Relaxed structures from a DFT study of these cases:
- an O vacancy with added H near the interface of amorphous Al2O3 on amorphous In3GaZn2O8
- an O vacancy near the interface of amorphous Al2O3 on amorphous In3GaZn2O8

They can include metastable forms and reference structures, such as a clean host or a free molecule. Learned potentials proposed many of the starting structures, and made any amorphous part.

A periodic cell (Al52Ga10HIn30O157Zn20, charge +3), relaxed in r2SCAN:
270
Lattice="11 0 0 0 11 0 0 0 26.1985" pbc="T T T"
O 0.382 10.197 0.178
In 8.362 3.563 0.316
O 7.525 9.486 0.296
In 2.571 3.797 0.52
Zn 3.599 0.506 0.736
O 5.629 7.153 0.654
Zn 6.853 0.247 0.788
Ga 5.76 5.252 1.015
O 9.278 5.275 1.042
In 3.551 7.529 1.053
In 9.399 9.228 1.101
O 6.007 3.216 1.16
In 0.166 6.123 1.225
O 1.398 7.86 1.155
O 3.876 5.244 1.444
Zn 0.035 2.565 1.508
O 3.33 9.803 1.649
O 9.185 2.348 1.796
Zn 1.408 9.863 1.87
O 3.395 2.157 1.967
O 1.075 4.093 2.127
O 5.874 0.201 2.494
O 0.875 0.956 2.497
O 9.264 7.672 2.59
O 8.932 10.631 2.618
O 6.54 5.552 2.744
Zn 8.483 5.796 2.738
In 5.445 2.237 2.852
O 4.093 7.429 3.123
Ga 2.359 1.623 3.428
Zn 4.051 5.001 3.36
O 0.703 6.638 3.414
Ga 10.432 0.237 3.459
In 4.319 9.671 3.469
Zn 8.898 2.709 3.634
O 0.404 9.596 3.635
Ga 10.46 7.938 3.913
O 9.467 4.517 3.996
O 7.211 1.973 4.106
In 0.688 4.623 4.106
In 6.079 7.024 4.204
Zn 2.463 7.18 4.188
In 7.316 10.743 4.165
O 3.413 0.389 4.312
O 6.097 9.059 4.275
O 4.86 3.573 4.417
O 1.791 2.792 4.722
O 2.68 5.334 4.735
O 10.13 1.399 4.848
O 7.911 6.662 5.213
O 2.928 8.745 5.232
Zn 1.188 9.461 5.488
O 8.757 9.902 5.508
O 10.691 7.937 5.739
In 6.184 2.504 5.871
O 6.206 0.385 6.008
In 8.981 5.032 5.988
O 4.958 6.627 5.963
Zn 4.086 0.317 6.116
Zn 0.618 2.513 6.205
In 3.166 3.926 6.162
O 0.146 4.73 6.17
O 4.247 2.19 6.648
In 8.633 8.101 6.635
In 9.711 0.27 6.692
O 7.73 3.519 6.858
H 9.356 2.797 6.96
Zn 0.369 6.488 7.024
In 3.87 8.085 7.042
O 0.682 10.576 6.952
Zn 5.775 5.631 7.287
O 10.082 2.296 7.389
O 9.433 6.334 7.629
O 4.226 10.104 7.599
O 1.838 2.901 7.698
O 1.694 7.699 7.794
O 7.003 8.569 7.775
O 4.178 4.59 7.991
In 6.403 10.607 7.979
O 8.4 0.404 8.327
Ga 0.821 9.345 8.321
In 3.832 2.499 8.7
O 5.988 1.707 8.822
In 7.92 2.491 8.844
O 6.654 5.613 8.9
O 10.08 9.088 8.898
O 4.318 7.726 9.09
Zn 8.624 5.543 9.247
In 0.33 3.032 9.253
O 9.35 3.791 9.645
In 6.535 7.816 9.694
Zn 2.212 7.407 9.795
O 1.843 9.513 9.834
In 3.981 9.899 9.845
O 3.376 0.914 9.923
O 10.958 1.065 9.883
In 4.702 5.263 10.043
O 6.093 9.93 10.03
In 9.277 10.924 10.243
O 1.878 3.726 10.399
O 8.477 7.106 10.441
Ga 10.107 7.954 10.418
Zn 1.596 0.38 10.583
O 4.589 3.246 10.639
O 0.468 6.772 10.557
Zn 5.88 1.627 10.841
O 7.979 1.545 10.858
O 3.135 6.309 11.092
O 5.927 6.444 11.284
Ga 3.025 2.789 11.639
O 9.873 9.434 11.578
In 1.377 5.287 11.883
O 3.722 9.487 11.982
O 2.042 1.324 12.215
In 8.997 2.84 12.152
Zn 7.775 6.421 12.212
O 10.764 3.871 12.378
In 4.483 7.442 12.387
O 5.296 1.215 12.613
O 7.834 4.534 12.591
O 6.209 8.572 12.783
Zn 5.493 10.328 12.799
O 2.898 4.105 12.885
O 10.007 1.246 13.245
Ga 9.899 8.924 13.362
O 8.668 7.54 13.547
Ga 0.823 1.414 13.567
In 2.437 9.427 13.638
O 0.608 8.353 13.731
O 0.807 5.647 13.962
O 3.328 7.494 14.027
Al 10.891 4.187 14.113
Ga 5.903 1.959 14.182
O 7.749 2.375 14.274
O 5.655 3.804 14.273
Al 7.451 4.219 14.293
Zn 3.846 4.447 14.431
O 1.34 10.951 14.539
In 7.124 8.563 14.634
O 0.876 2.855 14.703
O 6.362 10.562 14.661
Al 0.721 7.061 14.94
O 9.387 9.902 14.859
O 9.369 4.483 14.96
In 9.133 1.038 15.227
O 7.223 5.696 15.354
O 3.059 9.39 15.706
O 5.247 1.59 15.927
O 4.035 5.774 15.917
Al 8.934 5.958 15.914
O 10.182 7.237 15.858
Al 3.614 7.639 15.87
O 5.598 7.704 15.956
O 1.889 6.868 16.208
Al 6.127 0.087 16.313
O 2.984 3.528 16.255
Al 1.816 10.527 16.255
Al 5.743 5.879 16.422
Al 9.758 8.936 16.351
Al 1.189 2.643 16.475
O 8.059 8.484 16.648
O 10.351 2.073 16.677
Al 2.349 5.191 16.693
O 7.81 0.419 16.804
O 2.021 1.15 16.863
Al 4.526 2.887 16.946
O 0.282 9.722 16.929
O 0.615 4.315 17.023
O 5.714 4.199 17.242
Al 9.757 3.587 17.424
O 5.481 9.867 17.401
O 8.867 5.165 17.498
Al 6.515 8.296 17.506
O 8.019 2.896 17.84
O 3.827 7.777 17.852
O 6.606 6.433 17.98
Al 7.253 4.475 18.118
O 2.574 10.277 18.211
Al 7.898 1.245 18.363
O 4.175 2.035 18.432
O 2.526 5.318 18.437
Al 4.069 9.428 18.35
Al 2.513 1.147 18.696
Al 0.819 9.639 18.667
O 1.399 2.59 18.801
Al 2.687 6.981 18.933
Al 1.101 4.389 19.09
O 6.45 0.629 19.192
O 10.167 3.52 19.222
O 1.307 8.019 19.164
O 6.81 8.586 19.259
O 10.134 9.12 19.273
O 9.308 0.91 19.384
Al 10.866 1.876 19.547
O 0.033 5.764 19.508
O 0.77 0.228 19.558
Al 7.208 6.857 19.689
Al 5.03 1.573 19.942
O 7.491 4.769 19.878
Al 10.652 7.469 19.92
Al 9.415 5.074 20.009
O 8.913 6.846 20.042
O 4.52 9.408 20.144
Al 6.369 10.035 20.304
Al 9.464 10.377 20.275
O 3.327 0.908 20.404
O 3.439 6.822 20.514
O 5.869 2.885 20.924
O 1.88 4.324 20.858
O 5.929 6.444 20.868
O 7.961 10.239 21.101
O 0.431 1.932 21.284
Al 6.104 4.695 21.281
Al 4.816 7.816 21.262
Al 0.942 0.22 21.439
O 5.54 0.404 21.422
Al 3.772 10.511 21.499
Al 2.954 5.532 21.598
O 0.133 7.476 21.64
O 2.06 9.86 21.57
O 9.745 4.733 21.732
O 10.404 10.439 21.75
Al 1.413 3.119 22.049
O 6.154 8.811 21.983
Al 6.427 1.756 22.232
O 4.371 4.63 22.196
Al 1.698 8.185 22.385
Al 0.153 5.807 22.527
O 3.634 8.311 22.568
O 8.122 2.178 22.687
Al 7.571 9.526 22.661
O 7.145 4.815 22.803
O 1.929 6.356 22.761
Al 8.698 3.907 22.886
O 2.794 2.436 22.974
O 0.694 4.101 23.252
O 3.942 10.921 23.341
Al 10.47 10.031 23.442
O 0.994 0.453 23.477
Al 4.152 3.444 23.49
O 9.006 8.897 23.504
O 5.591 2.404 23.675
O 7.04 10.995 23.656
Al 2.633 0.921 23.888
O 0.742 8.829 23.879
O 10.21 6.01 24.022
O 5.036 6.446 24.142
Al 8.332 1.232 24.22
Al 6.58 5.747 24.219
Al 4.147 7.904 24.181
Al 5.38 10.771 24.36
O 9.267 3.612 24.549
Al 9.334 7.413 24.485
O 9.788 0.323 24.575
Al 10.973 4.185 24.825
O 7.617 7.083 24.844
O 5.382 9.077 24.839
Al 0.467 0.787 25.315
O 4.051 3.451 25.278
O 2.834 8.095 25.332
O 2.304 0.901 25.587
Al 5.72 2.635 25.577
O 6.603 4.583 25.566
Al 1.05 8.519 25.625
O 7.474 1.801 25.668
O 5.195 0.79 25.822
O 0.311 2.532 25.771
Al 6.571 8.184 25.806
O 1.12 5.09 25.861
O 10.266 7.863 25.937

A periodic cell (Al52Ga10HIn30O157Zn20, charge +3), relaxed in r2SCAN:
270
Lattice="11 0 0 0 11 0 0 0 26.1985" pbc="T T T"
O 0.382 10.189 0.184
In 8.354 3.564 0.322
O 7.533 9.478 0.303
In 2.555 3.798 0.53
O 5.627 7.143 0.665
Zn 6.86 0.238 0.785
Zn 3.596 0.495 0.751
Ga 5.758 5.245 1.033
O 9.25 5.25 1.113
In 3.546 7.515 1.073
In 9.415 9.231 1.096
O 6.013 3.204 1.159
In 0.12 6.149 1.246
O 1.395 7.857 1.165
Zn 0.04 2.541 1.511
O 3.873 5.23 1.46
O 3.348 9.785 1.661
O 9.185 2.295 1.756
Zn 1.425 9.857 1.873
O 3.383 2.132 1.986
O 1.075 4.063 2.139
O 5.888 0.179 2.501
O 0.882 0.941 2.499
O 9.357 7.64 2.548
O 8.944 10.6 2.638
In 5.446 2.205 2.829
O 6.523 5.523 2.767
Zn 8.472 5.798 2.823
O 4.091 7.416 3.142
Zn 4.027 4.944 3.373
O 0.729 6.62 3.442
Ga 10.454 0.202 3.463
Ga 2.345 1.627 3.467
In 4.316 9.649 3.496
Zn 8.878 2.672 3.573
O 0.444 9.578 3.651
Ga 10.488 7.927 3.928
O 9.464 4.439 4.033
O 7.217 1.959 4.141
In 0.682 4.606 4.107
In 6.061 6.993 4.23
Zn 2.482 7.15 4.231
In 7.311 10.732 4.176
O 3.349 0.338 4.339
O 6.101 9.036 4.291
O 4.787 3.474 4.379
O 1.718 2.768 4.771
O 2.69 5.303 4.768
O 10.143 1.341 4.853
O 8.004 6.66 5.075
O 2.983 8.698 5.285
Zn 1.254 9.456 5.488
O 8.738 9.893 5.515
In 6.054 2.481 5.843
O 10.703 7.963 5.755
O 6.149 0.379 6.002
In 8.953 4.992 6.008
O 5.06 6.554 6.031
Zn 4.008 0.272 6.151
In 3.031 3.901 6.237
O 0.14 4.755 6.172
H 9.09 2.466 6.254
Zn 0.449 2.584 6.252
In 8.592 8.073 6.58
In 9.761 0.19 6.715
O 4.124 2.155 6.673
O 7.302 3.848 6.829
Zn 0.346 6.509 7.032
O 0.735 10.565 6.961
O 9.605 2.414 7.074
In 3.978 8.021 7.072
Zn 5.885 5.328 7.23
O 9.389 6.337 7.605
O 4.234 10.071 7.625
O 1.674 2.901 7.726
O 6.991 8.577 7.749
O 1.713 7.666 7.815
O 4.15 4.553 8.015
In 6.412 10.614 7.971
O 8.434 0.358 8.324
Ga 0.865 9.314 8.32
In 3.881 2.51 8.733
In 7.996 2.502 8.697
O 6.049 1.737 8.767
O 6.62 5.692 8.937
O 10.125 9.093 8.909
O 4.319 7.731 9.142
Zn 8.587 5.568 9.244
In 0.367 3.125 9.391
O 9.382 3.821 9.539
In 6.549 7.822 9.683
O 10.953 1.111 9.8
Zn 2.247 7.399 9.805
O 1.862 9.534 9.844
O 3.396 0.937 9.934
In 3.997 9.91 9.857
O 6.113 9.944 10.024
In 4.742 5.291 10.056
In 9.301 10.928 10.234
O 2 3.744 10.417
O 8.507 7.125 10.444
Ga 10.145 7.956 10.423
Zn 1.59 0.411 10.53
O 0.504 6.767 10.575
O 4.671 3.259 10.658
O 8.029 1.589 10.798
Zn 5.987 1.688 10.827
O 3.177 6.319 11.126
O 5.96 6.471 11.328
O 9.906 9.449 11.578
Ga 3.118 2.757 11.666
In 1.452 5.291 11.905
O 3.74 9.509 11.995
O 2.035 1.329 12.183
In 8.995 2.826 12.175
Zn 7.799 6.432 12.211
O 10.789 3.86 12.328
In 4.52 7.474 12.408
O 5.312 1.258 12.588
O 7.85 4.535 12.575
O 6.232 8.629 12.792
Zn 5.502 10.37 12.78
O 2.932 4.069 12.913
O 10.022 1.239 13.238
Ga 9.913 8.931 13.359
O 8.678 7.554 13.55
Ga 0.841 1.416 13.554
In 2.449 9.433 13.641
O 0.621 8.36 13.736
O 0.819 5.649 13.947
O 3.34 7.5 14.031
Al 10.9 4.189 14.072
Ga 5.923 1.951 14.187
O 7.773 2.378 14.255
O 5.68 3.801 14.276
Al 7.464 4.229 14.28
Zn 3.88 4.454 14.446
O 1.361 10.965 14.541
In 7.143 8.604 14.636
O 0.88 2.863 14.684
O 6.377 10.617 14.658
O 9.381 4.498 14.916
Al 0.733 7.06 14.936
O 9.399 9.909 14.858
In 9.145 1.04 15.229
O 7.236 5.702 15.345
O 3.069 9.396 15.71
O 5.256 1.607 15.936
O 4.052 5.784 15.924
Al 8.949 5.956 15.894
O 10.194 7.24 15.853
Al 3.626 7.646 15.873
O 5.615 7.718 15.954
O 1.9 6.866 16.203
Al 6.136 0.106 16.324
O 2.995 3.535 16.255
Al 9.774 8.94 16.349
Al 1.83 10.538 16.261
Al 5.764 5.892 16.42
Al 1.197 2.652 16.455
O 8.071 8.507 16.647
O 10.361 2.083 16.666
Al 2.361 5.195 16.699
O 7.823 0.429 16.809
O 2.024 1.164 16.869
O 0.294 9.729 16.93
Al 4.537 2.901 16.954
O 0.629 4.314 17.029
O 5.728 4.21 17.244
Al 9.772 3.587 17.437
O 5.49 9.876 17.401
O 8.88 5.16 17.475
Al 6.53 8.306 17.507
O 8.032 2.899 17.849
O 3.837 7.783 17.854
O 6.627 6.443 17.976
Al 7.269 4.481 18.116
O 2.584 10.288 18.211
Al 7.91 1.249 18.372
O 4.184 2.048 18.438
O 2.537 5.323 18.443
Al 4.079 9.435 18.352
Al 2.522 1.159 18.703
Al 0.83 9.645 18.671
O 1.41 2.595 18.826
Al 2.699 6.986 18.939
Al 1.113 4.392 19.099
O 6.458 0.633 19.193
O 10.175 3.522 19.23
O 1.318 8.024 19.163
O 6.821 8.592 19.26
O 10.144 9.122 19.274
O 9.32 0.912 19.391
O 0.04 5.766 19.507
O 0.78 0.23 19.568
Al 10.877 1.879 19.563
Al 7.219 6.862 19.691
Al 5.042 1.579 19.946
O 7.505 4.777 19.877
Al 10.664 7.471 19.922
Al 9.426 5.077 20.021
O 8.924 6.85 20.05
O 4.529 9.412 20.147
Al 6.378 10.039 20.309
Al 9.474 10.377 20.279
O 3.341 0.913 20.406
O 3.446 6.826 20.522
O 5.882 2.89 20.928
O 1.881 4.333 20.871
O 5.937 6.447 20.869
O 7.97 10.242 21.104
O 0.435 1.933 21.299
Al 6.113 4.699 21.287
Al 4.824 7.818 21.269
O 5.551 0.41 21.424
Al 0.95 0.22 21.451
Al 3.783 10.517 21.5
Al 2.962 5.536 21.608
O 0.148 7.475 21.64
O 2.073 9.862 21.575
O 9.759 4.726 21.739
O 10.413 10.434 21.755
O 6.161 8.814 21.984
Al 1.418 3.121 22.06
Al 6.432 1.763 22.24
O 4.377 4.629 22.201
Al 1.71 8.187 22.392
Al 0.164 5.808 22.536
O 3.643 8.309 22.577
O 8.128 2.182 22.699
Al 7.577 9.528 22.665
O 7.155 4.818 22.809
O 1.939 6.359 22.774
Al 8.709 3.911 22.899
O 2.799 2.433 22.98
O 0.708 4.105 23.268
O 3.954 10.921 23.342
Al 10.478 10.028 23.447
O 1.001 0.45 23.478
Al 4.151 3.446 23.499
O 9.011 8.897 23.506
O 5.591 2.409 23.681
O 7.044 10.992 23.663
Al 2.642 0.915 23.892
O 0.751 8.828 23.884
O 10.203 6.008 24.016
O 5.038 6.439 24.144
Al 8.337 1.227 24.227
Al 6.583 5.743 24.227
Al 4.149 7.896 24.192
Al 5.384 10.763 24.369
Al 9.332 7.412 24.483
O 9.796 0.322 24.58
O 9.277 3.612 24.564
Al 10.982 4.18 24.838
O 5.386 9.07 24.849
O 7.618 7.08 24.853
Al 0.479 0.778 25.319
O 4.041 3.444 25.288
O 2.837 8.081 25.344
O 2.312 0.87 25.589
Al 5.718 2.63 25.579
O 6.598 4.58 25.573
Al 1.056 8.506 25.63
O 7.472 1.798 25.666
O 5.196 0.783 25.831
O 0.343 2.529 25.772
Al 6.572 8.176 25.821
O 1.093 5.104 25.891
O 10.27 7.853 25.931

A periodic cell (Al52Ga10HIn30O157Zn20, charge +3), relaxed in r2SCAN:
270
Lattice="11 0 0 0 11 0 0 0 26.1985" pbc="T T T"
In 8.351 3.625 0.192
O 0.382 10.207 0.193
O 7.56 9.52 0.342
In 2.543 3.826 0.539
Zn 3.558 0.431 0.687
O 5.638 7.162 0.658
Zn 6.971 0.338 0.795
Ga 5.765 5.269 1.016
O 5.992 3.218 1.135
O 9.233 5.236 1.136
In 3.555 7.513 1.086
In 9.451 9.268 1.132
In 0.101 6.166 1.23
O 1.397 7.87 1.162
Zn 10.994 2.451 1.485
O 3.894 5.22 1.481
O 9.087 2.246 1.595
O 3.376 9.791 1.705
O 3.297 2.09 1.934
Zn 1.426 9.843 1.895
O 1.012 3.995 2.089
O 0.825 0.906 2.55
O 6.176 0.335 2.591
O 9.432 7.635 2.553
In 5.274 2.145 2.714
O 6.532 5.562 2.776
Zn 8.484 5.873 2.837
O 9.036 10.567 2.765
O 4.132 7.391 3.149
Zn 8.726 2.965 3.231
Zn 4.281 4.984 3.42
O 0.794 6.572 3.426
Ga 2.311 1.585 3.464
In 4.282 9.566 3.578
Ga 10.513 0.139 3.662
O 0.517 9.518 3.7
O 9.498 4.484 4.011
Ga 10.554 7.861 3.961
In 0.756 4.559 4.063
Zn 2.542 7.079 4.248
O 6.148 9.03 4.211
O 3.451 0.375 4.287
O 5.173 3.443 4.276
In 6.189 7.005 4.332
In 7.428 10.645 4.285
O 7.883 1.894 4.59
O 1.758 2.753 4.748
O 2.823 5.22 4.703
H 8.771 1.724 5.035
O 10.325 1.233 5.099
O 8.115 6.663 5.155
O 3.017 8.666 5.279
Zn 1.266 9.386 5.558
O 8.825 9.935 5.738
O 10.783 7.881 5.779
In 6.146 2.452 5.889
O 6.154 0.359 5.954
In 9.02 4.885 6.038
O 5.083 6.527 6.037
Zn 4.035 0.302 6.146
O 0.251 4.71 6.127
Zn 0.425 2.526 6.231
In 2.952 3.936 6.305
O 4.165 2.211 6.577
In 8.758 8.062 6.768
O 7.339 3.847 6.88
In 9.869 0.245 7.019
O 0.839 10.503 7.034
Zn 0.397 6.423 7.077
In 4.005 7.993 7.095
Zn 5.897 5.295 7.253
O 9.879 2.395 7.488
O 4.265 10.06 7.592
O 1.758 2.82 7.695
O 9.46 6.179 7.659
O 6.992 8.52 7.741
O 1.803 7.568 7.803
O 4.14 4.555 8.019
In 6.446 10.575 7.97
Ga 0.903 9.195 8.318
O 8.413 0.275 8.514
O 6.043 1.73 8.698
In 3.858 2.456 8.668
In 8.033 2.477 8.68
O 10.136 8.835 8.695
O 6.601 5.67 8.964
In 0.243 2.972 9.218
O 4.324 7.725 9.163
Zn 8.556 5.506 9.304
In 6.524 7.804 9.689
O 9.286 3.781 9.809
Zn 2.236 7.349 9.83
In 3.988 9.886 9.844
O 3.35 0.889 9.881
O 10.904 0.98 9.854
O 1.851 9.446 9.86
O 6.095 9.928 10.025
In 4.718 5.259 10.06
Ga 10.104 7.927 10.347
O 1.79 3.678 10.39
O 8.466 7.112 10.446
In 9.182 0.052 10.525
Zn 1.565 0.333 10.527
O 4.558 3.221 10.608
O 0.472 6.76 10.578
Zn 5.893 1.7 10.804
O 7.886 1.649 10.871
O 3.141 6.259 11.13
O 5.914 6.447 11.336
O 9.88 9.403 11.533
Ga 2.977 2.751 11.593
In 1.363 5.257 11.888
In 8.976 2.994 12.04
O 3.719 9.499 11.983
O 1.999 1.277 12.168
Zn 7.738 6.478 12.228
O 10.746 3.927 12.425
In 4.476 7.459 12.399
O 5.28 1.243 12.587
O 7.821 4.603 12.641
O 6.207 8.607 12.773
Zn 5.481 10.36 12.77
O 2.865 4.038 12.871
O 9.941 1.247 13.099
Ga 9.897 8.91 13.34
Ga 0.757 1.409 13.497
O 8.653 7.559 13.563
In 2.415 9.45 13.615
O 0.599 8.346 13.716
O 0.851 5.631 14.02
O 3.304 7.521 14.024
Ga 5.886 1.976 14.161
Al 10.88 4.205 14.158
O 7.728 2.404 14.295
O 5.636 3.824 14.276
Al 7.431 4.233 14.321
Zn 3.82 4.445 14.399
O 1.279 10.959 14.505
In 7.107 8.601 14.625
O 6.352 10.597 14.645
O 0.822 2.815 14.678
O 9.382 9.926 14.824
Al 0.72 7.074 14.948
O 9.369 4.493 15.031
In 9.113 1.06 15.175
O 7.213 5.708 15.378
O 3.038 9.423 15.688
O 5.228 1.612 15.913
O 4.012 5.792 15.889
Al 8.916 5.995 15.94
O 10.175 7.263 15.857
Al 3.596 7.668 15.859
O 5.581 7.726 15.944
O 2.96 3.541 16.227
O 1.88 6.908 16.227
Al 1.782 10.552 16.216
Al 6.115 0.115 16.299
Al 9.743 8.966 16.327
Al 1.168 2.646 16.448
Al 5.716 5.9 16.415
O 8.047 8.502 16.632
O 10.325 2.078 16.661
Al 2.335 5.21 16.664
O 7.803 0.436 16.782
O 2.006 1.161 16.842
Al 4.506 2.909 16.922
O 0.265 9.747 16.911
O 0.6 4.327 16.986
O 5.684 4.225 17.244
Al 9.735 3.615 17.376
O 5.47 9.892 17.389
O 8.857 5.205 17.53
Al 6.499 8.318 17.493
O 7.999 2.927 17.81
O 3.822 7.801 17.842
O 6.584 6.458 17.975
Al 7.23 4.501 18.111
O 2.563 10.299 18.209
Al 7.89 1.272 18.333
Al 4.058 9.452 18.338
O 4.157 2.055 18.411
O 2.512 5.334 18.413
Al 0.81 9.659 18.645
Al 2.501 1.165 18.673
O 1.387 2.606 18.777
Al 2.671 6.998 18.908
Al 1.086 4.406 19.064
O 1.297 8.043 19.15
O 6.441 0.66 19.175
O 10.158 3.542 19.186
O 6.802 8.613 19.245
O 10.121 9.141 19.253
O 9.291 0.934 19.368
O 0.752 0.247 19.539
Al 10.85 1.899 19.518
O 0.028 5.788 19.49
Al 7.195 6.884 19.679
Al 5.017 1.601 19.918
O 7.473 4.789 19.873
Al 10.643 7.493 19.904
Al 9.405 5.097 19.966
O 8.902 6.869 20.03
O 4.513 9.433 20.136
Al 6.361 10.064 20.283
Al 9.451 10.398 20.252
O 3.316 0.935 20.391
O 3.422 6.848 20.498
O 1.874 4.342 20.833
O 5.844 2.914 20.911
O 5.914 6.47 20.86
O 7.951 10.255 21.086
O 0.416 1.953 21.262
Al 6.089 4.722 21.269
Al 4.799 7.84 21.254
Al 0.932 0.239 21.409
O 5.531 0.43 21.405
Al 3.772 10.541 21.482
Al 2.94 5.553 21.578
O 0.125 7.508 21.625
O 2.061 9.887 21.566
O 9.744 4.752 21.699
O 10.396 10.454 21.728
Al 1.405 3.136 22.02
O 6.139 8.827 21.98
Al 6.399 1.79 22.214
O 4.353 4.652 22.192
Al 1.697 8.204 22.373
Al 0.14 5.834 22.503
O 3.625 8.323 22.574
Al 7.562 9.535 22.643
O 8.1 2.2 22.665
O 1.915 6.376 22.742
Al 8.691 3.931 22.843
O 7.137 4.841 22.794
O 2.779 2.444 22.956
O 0.706 4.127 23.232
O 3.952 10.934 23.338
Al 10.47 10.04 23.416
O 0.977 0.467 23.453
Al 4.122 3.466 23.484
O 9.002 8.913 23.486
O 7.034 10.996 23.648
O 5.559 2.418 23.666
Al 2.623 0.922 23.855
O 0.744 8.846 23.88
O 10.202 6.039 23.999
O 5.022 6.462 24.137
Al 8.32 1.227 24.177
Al 6.573 5.787 24.204
Al 4.15 7.928 24.189
Al 5.383 10.785 24.372
O 9.291 3.642 24.497
Al 9.333 7.44 24.476
O 9.779 0.329 24.559
Al 10.997 4.195 24.804
O 7.616 7.113 24.854
O 5.393 9.094 24.861
Al 0.461 0.785 25.284
O 4.016 3.456 25.278
O 2.845 8.113 25.355
O 2.294 0.868 25.553
O 7.452 1.836 25.597
Al 5.69 2.637 25.559
O 6.588 4.617 25.551
Al 1.057 8.523 25.625
O 0.318 2.53 25.749
Al 6.59 8.221 25.84
O 5.201 0.789 25.856
O 1.083 5.122 25.88
O 10.264 7.871 25.937
